Relaxed structures: Pm-3m PrCd(110) on P3121 BeF2(01-11)

4 cells of PrCd(110) on 3 of BeF2(01-11), with [1-1-1] along [1-213]; the film is strained by +3.8% and +3.0% in the plane and −3.3% along its normal. The learned potential PET-MAD placed the film on the substrate, for up to three pairs of terminations. DFT then relaxed up to 6 Å on each side of the interface, with the rest of the substrate held and the rest of the film rigid, and the same atoms of each slab alone.

The interface (54 Be, 20 Cd, 108 F and 20 Pr atoms), relaxed in r2SCAN+rVV10:
202
Lattice="-2.3064 6.473 0 -11.532 -6.473 0 0 0 46.08" pbc="T T F"
F -9.959 -2.275 6.839
F -5.346 -2.275 6.839
F -3.039 4.198 6.839
F -10.429 -4.664 7.935
Be -10.528 -3.002 7.927
Be -5.915 -3.002 7.927
F -8.123 1.809 7.935
F -3.51 1.809 7.935
Be -3.609 3.471 7.927
F -12.043 -2.805 8.251
F -7.431 -2.805 8.251
F -5.124 3.668 8.251
Be -11.069 -5.642 8.809
Be -8.762 0.831 8.809
Be -4.15 0.831 8.809
F -12.857 -0.537 9.01
F -8.244 -0.537 9.01
F -3.631 -0.537 9.01
F -9.746 -2.646 9.29
F -5.133 -2.646 9.29
Be -12.932 -2.117 9.265
Be -8.319 -2.117 9.265
F -2.827 3.827 9.29
Be -6.013 4.356 9.265
F -9.911 1.239 9.69
F -5.298 1.239 9.69
F -0.686 1.239 9.69
F -12.339 -2.342 10.695
F -7.727 -2.342 10.695
F -5.42 4.131 10.695
Be -10.472 0.862 11.108
Be -5.859 0.862 11.108
Be -1.246 0.862 11.108
F -10.463 -0.665 11.182
F -5.85 -0.664 11.182
F -1.238 -0.664 11.182
F -9.599 -5.048 11.253
F -7.292 1.425 11.253
F -2.68 1.425 11.253
Be -11.378 -1.779 11.744
Be -6.765 -1.778 11.744
Be -4.459 4.694 11.744
F -11.892 -5.012 12.215
F -9.585 1.461 12.215
F -4.973 1.461 12.215
F -10.481 -2.907 12.304
F -5.869 -2.907 12.304
F -3.562 3.566 12.304
Be -10.468 -4.44 12.412
Be -8.161 2.033 12.412
Be -3.549 2.033 12.412
F -12.234 -1.132 12.868
F -7.621 -1.132 12.868
F -3.008 -1.132 12.868
F -9.928 -4.831 13.805
F -7.621 1.642 13.805
F -3.008 1.642 13.805
F -8.143 -3.089 14.334
Be -12.784 -1.54 14.25
Be -8.171 -1.54 14.25
Be -3.558 -1.54 14.25
F -5.837 3.384 14.334
F -1.224 3.384 14.334
F -9.606 -1.002 14.426
F -4.993 -1.002 14.426
F -2.687 5.471 14.426
Be -9.029 -4.214 14.908
Be -6.723 2.259 14.908
Be -2.11 2.259 14.908
F -11.912 -0.953 15.391
F -7.3 -0.953 15.391
F -2.687 -0.953 15.391
F -10.45 1.134 15.482
F -5.837 1.134 15.482
F -1.224 1.134 15.482
Be -10.477 -0.415 15.566
Be -5.864 -0.415 15.566
Be -1.252 -0.415 15.566
F -9.928 -3.597 16.011
F -7.621 2.876 16.011
F -3.008 2.876 16.011
F -9.928 -0.823 16.948
F -5.315 -0.823 16.948
F -3.008 5.65 16.948
Be -10.477 -4.006 17.394
Be -8.171 2.467 17.394
Be -3.558 2.467 17.394
F -10.45 -5.554 17.478
F -8.143 0.919 17.478
F -3.531 0.919 17.478
F -11.912 -3.468 17.569
F -7.3 -3.468 17.569
F -4.993 3.005 17.569
Be -13.642 -0.206 18.052
Be -9.029 -0.206 18.052
Be -4.416 -0.206 18.052
F -9.606 -3.418 18.534
F -7.3 3.055 18.534
F -2.687 3.055 18.534
F -12.756 -1.332 18.625
F -8.143 -1.332 18.625
F -3.531 -1.332 18.625
Be -12.784 -2.88 18.709
Be -8.171 -2.88 18.709
Be -5.864 3.593 18.709
F -9.928 0.411 19.155
F -5.315 0.411 19.155
F -0.702 0.411 19.155
F -12.234 -3.289 20.092
F -7.621 -3.289 20.092
F -5.315 3.184 20.092
Be -10.539 -0.047 20.47
Be -1.27 -0.009 20.547
Be -5.984 0.092 20.495
F -7.418 0.694 20.493
F -11.987 0.387 20.561
F -3.511 4.925 20.623
F -10.429 -1.542 20.744
F -2.733 0.464 20.714
F -6.075 -1.413 20.75
Be -11.268 -2.8 21.206
Be -4.382 3.784 21.207
Be -6.862 -2.63 21.282
F -10.23 -3.892 21.493
Be -10.456 -5.392 21.725
F -0.383 0.642 21.655
F -9.705 0.767 21.662
Be -8.142 1.28 21.715
F -3.465 2.641 21.663
F -8.123 2.792 21.704
F -5.21 0.675 21.777
Be -3.411 1.134 21.944
F -5.296 4.322 22.315
F -12.07 -2.564 22.458
F -7.784 -2.275 22.466
F -11.979 0.716 23.011
F -7.416 0.793 22.961
F -3.166 0.622 23.247
Be -10.488 0.81 23.287
Be -5.898 0.921 23.346
F -9.883 -0.453 23.748
F -5.437 2.293 23.742
F -2.591 4.374 23.662
F -9.975 2.114 23.831
Be -5.656 3.842 23.758
Be -8.04 -2.833 23.946
Be -12.718 -2.67 23.899
F -4.848 -2.437 24.029
F -9.492 -2.735 24.408
F -5.603 -0.127 24.36
F -1.146 2.392 24.517
F -11.819 -1.743 24.75
F -0.867 0.028 24.827
F -4.822 4.544 24.812
F -7.118 -2.101 24.921
Be -10.309 -1.483 24.895
Be -3.324 4.966 24.926
Be -5.659 -1.537 24.998
Be -1.216 1.274 25.63
F -2.61 4.346 26.081
F -10.042 -0.782 26.165
F -5.166 -1.52 26.423
Pr -3.935 0.111 28.091
Cd -0.571 0.545 28.1
Pr -1.76 3.486 28.111
Pr -6.327 -2.97 28.233
Pr -10.848 0.166 28.21
Cd -9.806 -3.215 28.326
Cd -7.436 0.357 28.357
Cd -5.141 3.295 28.377
Cd -2.814 1.806 30.727
Cd -11.911 -1.58 30.806
Pr -8.555 -1.478 30.813
Cd -5.061 -1.441 30.781
Cd -9.659 1.774 30.808
Pr -3.905 5.115 30.759
Pr -10.834 -4.816 30.881
Pr -6.239 1.799 30.893
Cd -9.753 -3.043 33.459
Pr -6.293 -3.043 33.459
Pr -10.906 0.194 33.459
Cd -7.446 0.194 33.459
Pr -3.987 0.194 33.459
Cd -0.527 0.194 33.459
Cd -5.14 3.43 33.459
Pr -1.68 3.43 33.459
Pr -10.908 -4.67 36.117
Pr -8.602 -1.434 36.117
Pr -6.295 1.802 36.117
Pr -3.989 5.039 36.117
Cd -12.054 -1.423 36.255
Cd -5.135 -1.423 36.255
Cd -9.748 1.814 36.255
Cd -2.829 1.814 36.255
Cd -9.738 -3.053 38.752
Pr -6.282 -3.054 38.848
Pr -10.895 0.182 38.848
Cd -7.431 0.183 38.752
Pr -3.976 0.182 38.848
Cd -0.512 0.183 38.752
Cd -5.125 3.42 38.752
Pr -1.669 3.418 38.848

The slab of P3121 BeF2(01-11) alone (54 Be and 108 F atoms), relaxed in r2SCAN+rVV10:
162
Lattice="-2.3064 6.473 0 -11.532 -6.473 0 0 0 33.6" pbc="T T F"
F -9.959 -2.275 7.156
F -5.346 -2.275 7.156
F -3.039 4.198 7.156
Be -10.528 -3.002 8.245
Be -5.915 -3.002 8.245
Be -3.609 3.471 8.245
F -10.429 -4.664 8.252
F -8.123 1.809 8.252
F -3.51 1.809 8.252
F -12.043 -2.805 8.568
F -7.431 -2.805 8.568
F -5.124 3.668 8.568
Be -11.069 -5.642 9.126
Be -8.762 0.831 9.126
Be -4.15 0.831 9.126
F -12.857 -0.537 9.328
F -8.244 -0.537 9.328
F -3.631 -0.537 9.328
F -9.746 -2.646 9.608
F -5.133 -2.646 9.608
Be -12.932 -2.117 9.582
Be -8.319 -2.117 9.582
F -2.827 3.827 9.608
Be -6.013 4.356 9.582
F -9.911 1.239 10.007
F -5.298 1.239 10.007
F -0.686 1.239 10.007
F -12.339 -2.342 11.013
F -7.727 -2.342 11.013
F -5.42 4.131 11.013
Be -10.472 0.862 11.425
Be -5.859 0.862 11.425
Be -1.246 0.862 11.425
F -10.463 -0.665 11.499
F -5.85 -0.664 11.499
F -1.238 -0.664 11.499
F -9.599 -5.048 11.57
F -7.292 1.425 11.57
F -2.68 1.425 11.57
Be -11.378 -1.779 12.061
Be -6.765 -1.778 12.061
Be -4.459 4.694 12.061
F -11.892 -5.012 12.532
F -9.585 1.461 12.532
F -4.973 1.461 12.532
F -10.481 -2.907 12.621
F -5.869 -2.907 12.621
F -3.562 3.566 12.621
Be -10.468 -4.44 12.729
Be -8.161 2.033 12.729
Be -3.549 2.033 12.729
F -12.234 -1.132 13.185
F -7.621 -1.132 13.185
F -3.008 -1.132 13.185
F -9.928 -4.831 14.122
F -7.621 1.642 14.122
F -3.008 1.642 14.122
Be -12.784 -1.54 14.568
Be -8.171 -1.54 14.568
Be -3.558 -1.54 14.568
F -8.143 -3.089 14.652
F -9.606 -1.002 14.743
F -4.993 -1.002 14.743
F -5.837 3.384 14.652
F -1.224 3.384 14.652
F -2.687 5.471 14.743
Be -9.029 -4.214 15.226
Be -6.723 2.259 15.226
Be -2.11 2.259 15.226
F -11.912 -0.953 15.708
F -7.3 -0.953 15.708
F -2.687 -0.953 15.708
F -10.45 1.134 15.799
F -5.837 1.134 15.799
F -1.224 1.134 15.799
Be -10.477 -0.415 15.883
Be -5.864 -0.415 15.883
Be -1.252 -0.415 15.883
F -9.928 -3.597 16.329
F -7.621 2.876 16.329
F -3.008 2.876 16.329
F -9.928 -0.823 17.266
F -5.315 -0.823 17.266
F -3.008 5.65 17.266
Be -10.477 -4.006 17.711
Be -8.171 2.467 17.711
Be -3.558 2.467 17.711
F -10.45 -5.554 17.795
F -8.143 0.919 17.795
F -3.531 0.919 17.795
F -11.912 -3.468 17.886
F -7.3 -3.468 17.886
F -4.993 3.005 17.886
Be -13.642 -0.206 18.369
Be -9.029 -0.206 18.369
Be -4.416 -0.206 18.369
F -9.606 -3.418 18.851
F -12.756 -1.332 18.942
F -8.143 -1.332 18.942
F -3.531 -1.332 18.942
F -7.3 3.055 18.851
F -2.687 3.055 18.851
Be -12.784 -2.88 19.027
Be -8.171 -2.88 19.027
Be -5.864 3.593 19.027
F -9.928 0.411 19.472
F -5.315 0.411 19.472
F -0.702 0.411 19.472
F -12.234 -3.289 20.409
F -7.621 -3.289 20.409
F -5.315 3.184 20.409
Be -10.481 0.028 20.865
Be -5.868 0.028 20.865
Be -1.255 0.028 20.865
F -10.491 -1.508 20.964
F -5.877 -1.508 20.963
F -11.909 0.594 21.047
F -7.296 0.593 21.047
F -2.684 0.595 21.047
F -3.572 4.966 20.964
Be -11.382 -2.636 21.538
Be -6.769 -2.636 21.537
Be -4.463 3.837 21.538
F -9.614 0.642 22.018
F -5.001 0.642 22.018
F -0.388 0.642 22.018
F -10.472 -3.753 22.099
F -8.165 2.72 22.098
F -3.553 2.72 22.099
Be -10.48 -5.283 22.167
Be -8.174 1.189 22.167
Be -3.562 1.19 22.167
F -12.347 -2.074 22.578
F -7.732 -2.073 22.578
F -5.427 4.399 22.579
F -12.216 0.807 23.576
F -7.604 0.807 23.576
F -2.992 0.806 23.576
Be -12.949 -2.279 24.015
Be -8.334 -2.281 24.015
F -9.76 -1.74 23.962
F -5.148 -1.737 23.963
Be -6.029 4.193 24.015
F -2.841 4.739 23.962
F -8.282 -3.865 24.267
F -5.979 2.609 24.268
F -1.369 2.61 24.269
Be -11.09 1.237 24.48
Be -6.48 1.238 24.481
Be -1.869 1.239 24.482
F -12.051 -1.601 25.021
F -7.438 -1.602 25.022
F -5.132 4.872 25.022
Be -10.531 -1.399 25.348
F -10.433 0.259 25.334
F -5.823 0.259 25.335
F -1.211 0.261 25.337
Be -3.613 5.076 25.349
Be -5.919 -1.398 25.35
F -9.937 -2.135 26.407
F -5.324 -2.135 26.409
F -3.018 4.339 26.407

The strained slab of Pm-3m PrCd(110) alone (20 Cd and 20 Pr atoms), relaxed in r2SCAN+rVV10:
40
Lattice="-2.3064 6.473 0 -11.532 -6.473 0 0 0 24" pbc="T T F"
Cd -9.86 -3.101 6.77
Pr -6.4 -3.101 6.779
Pr -11.015 0.136 6.777
Cd -7.554 0.134 6.77
Pr -4.095 0.136 6.777
Cd -0.635 0.134 6.771
Cd -5.247 3.371 6.77
Pr -1.787 3.371 6.779
Cd -12.171 -1.476 9.324
Cd -5.252 -1.476 9.324
Cd -9.868 1.756 9.324
Cd -2.946 1.753 9.325
Pr -11.022 -4.714 9.354
Pr -8.71 -1.48 9.354
Pr -6.409 1.759 9.353
Pr -4.097 4.99 9.354
Cd -9.864 -3.097 11.996
Pr -6.405 -3.097 11.996
Pr -11.018 0.14 11.996
Cd -7.558 0.14 11.996
Pr -4.098 0.14 11.996
Cd -0.639 0.14 11.996
Cd -5.252 3.376 11.996
Pr -1.792 3.376 11.996
Pr -11.02 -4.724 14.654
Pr -8.713 -1.488 14.654
Pr -6.407 1.749 14.654
Pr -4.1 4.985 14.654
Cd -12.166 -1.476 14.793
Cd -5.247 -1.476 14.793
Cd -9.859 1.76 14.793
Cd -2.94 1.76 14.793
Cd -9.85 -3.107 17.29
Cd -7.543 0.129 17.29
Cd -0.624 0.129 17.29
Cd -5.237 3.366 17.29
Pr -6.394 -3.108 17.386
Pr -11.007 0.128 17.386
Pr -4.088 0.128 17.386
Pr -1.781 3.365 17.386

The interface (54 Be, 20 Cd, 108 F and 20 Pr atoms), relaxed in r2SCAN+rVV10:
202
Lattice="-2.3064 6.473 0 -11.532 -6.473 0 0 0 44.8" pbc="T T F"
F -10.148 -0.146 7.085
F -5.535 -0.146 7.085
F -0.922 -0.146 7.085
F -10.59 -4.772 7.39
F -8.284 1.701 7.39
F -3.671 1.701 7.39
F -11.914 -2.615 7.673
F -7.302 -2.615 7.673
F -4.995 3.858 7.673
Be -10.654 -3.379 7.847
Be -6.042 -3.379 7.847
Be -3.735 3.094 7.847
Be -11.548 -5.959 7.983
Be -9.241 0.514 7.983
Be -4.628 0.514 7.983
F -9.579 -2.726 8.631
F -4.966 -2.726 8.631
F -2.66 3.747 8.631
F -12.866 -0.485 8.698
F -8.253 -0.485 8.698
F -3.64 -0.485 8.698
Be -12.818 -1.988 8.793
Be -8.205 -1.988 8.793
Be -3.592 -1.988 8.793
F -9.916 1.336 9.194
F -5.303 1.336 9.194
F -0.69 1.336 9.194
F -12.237 -2.391 10.166
F -7.625 -2.391 10.166
F -5.318 4.082 10.166
Be -10.452 0.919 10.573
Be -5.839 0.919 10.573
Be -1.226 0.919 10.573
F -10.467 -0.634 10.662
F -5.854 -0.634 10.662
F -1.242 -0.634 10.662
F -9.57 -4.99 10.779
F -7.264 1.483 10.779
F -2.651 1.483 10.779
Be -11.345 -1.747 11.267
Be -6.732 -1.747 11.267
Be -4.426 4.726 11.267
F -11.876 -4.991 11.721
F -9.569 1.482 11.721
F -4.957 1.482 11.721
F -10.452 -2.874 11.829
F -5.84 -2.874 11.829
F -3.533 3.599 11.829
Be -10.457 -4.427 11.917
Be -8.15 2.046 11.917
Be -3.537 2.046 11.917
F -12.234 -1.132 12.372
F -7.621 -1.132 12.372
F -3.008 -1.132 12.372
F -9.928 -4.831 13.309
F -7.621 1.642 13.309
F -3.008 1.642 13.309
F -8.143 -3.089 13.838
Be -12.784 -1.54 13.754
Be -8.171 -1.54 13.754
Be -3.558 -1.54 13.754
F -5.837 3.384 13.838
F -1.224 3.384 13.838
F -9.606 -1.002 13.929
F -4.993 -1.002 13.929
F -2.687 5.471 13.929
Be -9.029 -4.214 14.412
Be -6.723 2.259 14.412
Be -2.11 2.259 14.412
F -11.912 -0.953 14.894
F -7.3 -0.953 14.894
F -2.687 -0.953 14.894
F -10.45 1.134 14.985
F -5.837 1.134 14.985
F -1.224 1.134 14.985
Be -10.477 -0.415 15.07
Be -5.864 -0.415 15.07
Be -1.252 -0.415 15.07
F -9.928 -3.597 15.515
F -7.621 2.876 15.515
F -3.008 2.876 15.515
F -9.928 -0.823 16.452
F -5.315 -0.823 16.452
F -3.008 5.65 16.452
Be -10.477 -4.006 16.897
Be -8.171 2.467 16.897
Be -3.558 2.467 16.897
F -10.45 -5.554 16.982
F -8.143 0.919 16.982
F -3.531 0.919 16.982
F -11.912 -3.468 17.073
F -7.3 -3.468 17.073
F -4.993 3.005 17.073
Be -13.642 -0.206 17.555
Be -9.029 -0.206 17.555
Be -4.416 -0.206 17.555
F -9.606 -3.418 18.038
F -7.3 3.055 18.038
F -2.687 3.055 18.038
F -12.756 -1.332 18.129
F -8.143 -1.332 18.129
F -3.531 -1.332 18.129
Be -12.784 -2.88 18.213
Be -8.171 -2.88 18.213
Be -5.864 3.593 18.213
F -9.928 0.411 18.658
F -5.315 0.411 18.658
F -0.702 0.411 18.658
F -12.234 -3.289 19.595
F -7.621 -3.289 19.595
F -5.315 3.184 19.595
Be -10.472 0.015 20.048
Be -1.272 0.043 20.046
Be -5.886 0.067 20.049
F -10.481 -1.531 20.125
F -7.289 0.701 20.141
F -5.96 -1.474 20.228
F -2.696 0.612 20.173
F -3.608 4.974 20.185
F -11.896 0.574 20.259
Be -11.361 -2.653 20.715
Be -6.821 -2.645 20.747
Be -4.46 3.81 20.732
F -9.566 0.581 21.166
F -4.98 0.636 21.172
F -0.391 0.645 21.17
F -10.452 -3.763 21.284
Be -8.152 1.175 21.338
Be -3.541 1.176 21.343
F -3.517 2.722 21.281
Be -10.489 -5.308 21.376
F -8.224 2.726 21.351
F -7.862 -2.105 21.782
F -12.232 -2.027 21.838
F -5.401 4.302 21.861
F -7.486 0.651 22.626
F -2.933 0.759 22.689
F -12.293 0.767 22.784
F -8.049 -4.126 23.236
Be -8.265 -2.602 23.174
Be -12.815 -2.322 23.246
Be -5.826 3.821 23.268
F -5.688 2.279 23.371
F -1.282 2.616 23.425
F -2.695 4.744 23.366
F -4.99 -2.282 23.53
F -9.707 -2.364 23.689
Be -6.622 1.112 23.816
Be -11.176 1.163 23.78
F -10.167 0.017 23.937
Be -2.219 1.455 23.89
F -7.359 -1.973 24.253
F -11.963 -1.606 24.375
F -5.724 -0.088 24.395
F -4.925 4.51 24.351
F -1.249 0.336 24.453
Be -10.419 -1.339 24.639
Be -3.548 5.231 24.598
Be -5.856 -1.686 24.663
F -3.25 1.981 24.865
F -7.452 1.474 25.016
F -9.496 -4.951 25.159
Pr -13.216 0.009 26.683
Pr -8.332 -3.301 26.812
Pr -6.518 0.297 26.927
Pr -3.87 3.163 26.852
Cd -5.108 -2.609 26.988
Cd -9.75 -0.357 27.096
Cd -11.973 -3.198 27.171
Cd -2.841 -0.212 27.231
Cd -9.615 -5.056 29.436
Cd -7.24 -1.657 29.489
Cd -2.58 4.819 29.512
Cd -4.879 1.385 29.597
Pr -1.507 1.536 29.609
Pr -8.531 1.619 29.642
Pr -3.754 -1.845 29.722
Pr -10.703 -1.749 29.727
Cd -11.945 -3.292 32.258
Pr -8.485 -3.292 32.258
Pr -13.098 -0.056 32.258
Cd -9.638 -0.056 32.258
Pr -6.179 -0.056 32.258
Cd -2.719 -0.056 32.258
Cd -7.332 3.181 32.258
Pr -3.872 3.181 32.258
Pr -10.793 -1.684 34.917
Pr -3.874 -1.684 34.917
Pr -8.487 1.553 34.917
Pr -1.568 1.553 34.917
Cd -9.633 -4.909 35.055
Cd -7.327 -1.672 35.055
Cd -5.02 1.564 35.055
Cd -2.714 4.801 35.055
Cd -11.93 -3.303 37.552
Pr -8.474 -3.304 37.648
Pr -13.087 -0.068 37.648
Cd -9.623 -0.067 37.552
Pr -6.168 -0.068 37.648
Cd -2.704 -0.067 37.552
Cd -7.317 3.17 37.552
Pr -3.861 3.169 37.648

The slab of P3121 BeF2(01-11) alone (54 Be and 108 F atoms), relaxed in r2SCAN+rVV10:
162
Lattice="-2.3064 6.473 0 -11.532 -6.473 0 0 0 32" pbc="T T F"
F -10.148 -0.146 7.09
F -5.535 -0.146 7.09
F -0.922 -0.146 7.09
F -10.59 -4.772 7.394
F -8.284 1.701 7.394
F -3.671 1.701 7.394
F -11.914 -2.615 7.678
F -7.302 -2.615 7.678
F -4.995 3.858 7.678
Be -10.654 -3.379 7.851
Be -6.042 -3.379 7.851
Be -3.735 3.094 7.851
Be -11.548 -5.959 7.987
Be -9.241 0.514 7.987
Be -4.628 0.514 7.987
F -9.579 -2.726 8.636
F -4.966 -2.726 8.636
F -2.66 3.747 8.636
F -12.866 -0.485 8.702
F -8.253 -0.485 8.702
F -3.64 -0.485 8.702
Be -12.818 -1.988 8.797
Be -8.205 -1.988 8.797
Be -3.592 -1.988 8.797
F -9.916 1.336 9.198
F -5.303 1.336 9.198
F -0.69 1.336 9.198
F -12.237 -2.391 10.17
F -7.625 -2.391 10.17
F -5.318 4.082 10.17
Be -10.452 0.919 10.577
Be -5.839 0.919 10.577
Be -1.226 0.919 10.577
F -10.467 -0.634 10.666
F -5.854 -0.634 10.666
F -1.242 -0.634 10.666
F -9.57 -4.99 10.783
F -7.264 1.483 10.783
F -2.651 1.483 10.783
Be -11.345 -1.747 11.272
Be -6.732 -1.747 11.272
Be -4.426 4.726 11.272
F -11.876 -4.991 11.725
F -9.569 1.482 11.725
F -4.957 1.482 11.725
F -10.452 -2.874 11.833
F -5.84 -2.874 11.833
F -3.533 3.599 11.833
Be -10.457 -4.427 11.921
Be -8.15 2.046 11.921
Be -3.537 2.046 11.921
F -12.234 -1.132 12.376
F -7.621 -1.132 12.376
F -3.008 -1.132 12.376
F -9.928 -4.831 13.313
F -7.621 1.642 13.313
F -3.008 1.642 13.313
F -8.143 -3.089 13.842
Be -12.784 -1.54 13.758
Be -8.171 -1.54 13.758
Be -3.558 -1.54 13.758
F -5.837 3.384 13.842
F -1.224 3.384 13.842
F -9.606 -1.002 13.934
F -4.993 -1.002 13.934
F -2.687 5.471 13.934
Be -9.029 -4.214 14.416
Be -6.723 2.259 14.416
Be -2.11 2.259 14.416
F -11.912 -0.953 14.899
F -7.3 -0.953 14.899
F -2.687 -0.953 14.899
F -10.45 1.134 14.99
F -5.837 1.134 14.99
F -1.224 1.134 14.99
Be -10.477 -0.415 15.074
Be -5.864 -0.415 15.074
Be -1.252 -0.415 15.074
F -9.928 -3.597 15.519
F -7.621 2.876 15.519
F -3.008 2.876 15.519
F -9.928 -0.823 16.456
F -5.315 -0.823 16.456
F -3.008 5.65 16.456
Be -10.477 -4.006 16.901
Be -8.171 2.467 16.901
Be -3.558 2.467 16.901
F -10.45 -5.554 16.986
F -8.143 0.919 16.986
F -3.531 0.919 16.986
F -11.912 -3.468 17.077
F -7.3 -3.468 17.077
F -4.993 3.005 17.077
Be -13.642 -0.206 17.559
Be -9.029 -0.206 17.559
Be -4.416 -0.206 17.559
F -9.606 -3.418 18.042
F -7.3 3.055 18.042
F -2.687 3.055 18.042
F -12.756 -1.332 18.133
F -8.143 -1.332 18.133
F -3.531 -1.332 18.133
Be -12.784 -2.88 18.217
Be -8.171 -2.88 18.217
Be -5.864 3.593 18.217
F -9.928 0.411 18.663
F -5.315 0.411 18.663
F -0.702 0.411 18.663
F -12.234 -3.289 19.6
F -7.621 -3.289 19.6
F -5.315 3.184 19.6
F -10.462 -1.536 20.136
F -5.841 -1.539 20.131
Be -10.467 0.017 20.055
Be -5.851 0.014 20.055
Be -1.242 0.021 20.057
F -3.55 4.941 20.144
F -11.89 0.58 20.247
F -7.274 0.574 20.247
F -2.663 0.59 20.244
Be -11.35 -2.664 20.705
Be -6.73 -2.666 20.701
Be -4.438 3.81 20.71
F -9.581 0.58 21.191
F -4.967 0.58 21.193
F -0.356 0.582 21.194
F -10.476 -3.777 21.316
F -8.164 2.693 21.311
F -3.563 2.699 21.323
Be -10.46 -5.332 21.404
Be -8.153 1.138 21.401
Be -3.541 1.143 21.403
F -12.249 -2.014 21.798
F -7.623 -2.01 21.795
F -5.342 4.454 21.802
F -12.218 0.716 22.772
F -7.607 0.713 22.77
F -2.987 0.713 22.768
F -8.241 -3.937 23.227
Be -12.836 -2.421 23.17
Be -8.218 -2.43 23.16
Be -5.927 4.055 23.178
F -9.61 -1.714 23.313
F -5.001 -1.683 23.346
F -1.338 2.547 23.252
F -5.97 2.551 23.267
F -2.689 4.779 23.335
Be -9.217 -4.928 23.973
Be -2.322 1.55 23.98
Be -6.955 1.55 23.988
Be -10.665 -1.045 24.112
Be -6.077 -1.028 24.132
Be -3.757 5.441 24.124
F -11.934 -1.789 24.287
F -7.337 -1.792 24.289
F -5.022 4.689 24.291
F -10.574 0.351 24.553
F -6.008 0.364 24.588
F -1.371 0.362 24.571
F -10.113 -4.245 24.861
F -7.879 2.217 24.858
F -3.239 2.22 24.855
